Relaxed structures: In0.375Ga0.625As0.8125Sb0.1875/Al0.625Ga0.375As0.5Sb0.5 on InP(001)

Each layer is strained to the substrate's lattice, and an alloy is one quasirandom cell.

A superlattice of the two layers (Al13As32Ga26In9Sb16), relaxed in r2SCAN:
96
Lattice="8.3226 0 0 0 8.3226 0 0 0 35.4695" pbc="T T T"
Ga 4.177 4.209 0.637
Ga 8.305 4.094 0.683
Ga 4.146 8.304 0.709
In 0.031 0.069 0.816
As 2.089 4.061 2.007
As 6.234 4.076 2.06
As 2.221 0.104 2.236
As 6.121 0.114 2.193
Ga 6.18 2.136 3.618
Ga 2.148 2.165 3.599
In 2.05 6.168 3.553
In 6.285 6.22 3.584
As 0.017 2.119 4.898
As 4.148 2.228 5.108
As 0.022 6.223 5.154
Sb 4.151 6.131 5.297
In 0.082 0.086 6.564
In 4.06 0.151 6.713
In 0.004 4.085 6.657
Ga 4.158 4.041 6.803
As 2.145 4.098 8.219
As 6.178 4.084 8.216
As 2.024 0.035 8.334
Sb 6.28 0.02 8.322
Ga 2.029 6.189 9.603
Ga 2.09 2.109 9.692
Ga 6.298 6.082 9.664
Ga 6.224 2.187 9.764
As 0.012 2.206 11.017
As 4.146 2.105 11.134
As 0.015 6.088 11.058
Sb 4.151 6.221 11.187
In 8.305 0.029 12.451
Ga 0.028 4.092 12.546
Ga 4.17 0.132 12.614
Ga 4.136 4.034 12.654
As 6.277 4.027 13.949
As 2.122 0.134 13.973
As 6.193 0.124 14.017
As 2.046 4.032 13.995
In 6.31 6.218 15.401
In 2.026 6.261 15.382
Ga 2.05 2.064 15.496
Ga 6.268 2.094 15.505
As 0.007 2.068 16.939
As 4.147 2.073 16.882
As 0.017 6.267 17.039
Sb 4.157 6.233 17.083
Ga 0.067 4.155 18.333
Al 0.002 0.018 18.392
Ga 4.16 0.136 18.433
Al 4.061 3.993 18.409
As 2.077 0.035 19.787
As 6.244 0.03 19.8
As 2.06 4.137 19.811
Sb 6.249 4.131 19.87
Ga 2.053 2.076 21.19
Al 2.159 6.262 21.161
Ga 6.272 1.949 21.315
Ga 6.161 6.37 21.29
As 4.112 6.3 22.694
Sb 0.041 2.038 22.845
Sb 4.124 2.057 22.783
Sb 0.031 6.291 22.757
Al 4.152 4.316 24.163
Al 8.314 4.189 24.331
Al 4.048 8.2 24.284
Ga 0.12 8.302 24.434
Sb 2.127 4.199 25.848
As 2.133 8.272 25.846
Sb 6.213 8.286 25.832
Sb 6.181 4.213 25.852
Al 2.192 1.958 27.273
Al 6.112 2.077 27.389
Al 2.088 6.354 27.384
Al 6.247 6.262 27.502
As 4.112 2.034 28.816
Sb 0.029 2.059 28.819
As 0.046 6.292 28.813
As 4.127 6.287 28.792
Al 4.046 4.178 30.092
Ga 0.125 4.284 30.244
Ga 4.154 8.299 30.251
Al 0.013 8.211 30.355
Sb 6.2 4.214 31.614
As 2.153 4.225 31.652
As 2.123 8.278 31.688
As 6.208 8.25 31.671
Ga 6.223 1.99 32.996
Ga 2.123 2.099 32.954
Al 2.216 6.245 33.14
Ga 6.111 6.31 33.22
Sb 0.018 2.119 34.473
Sb 4.164 2.068 34.579
Sb 0.011 6.199 34.622
As 4.142 6.279 34.723
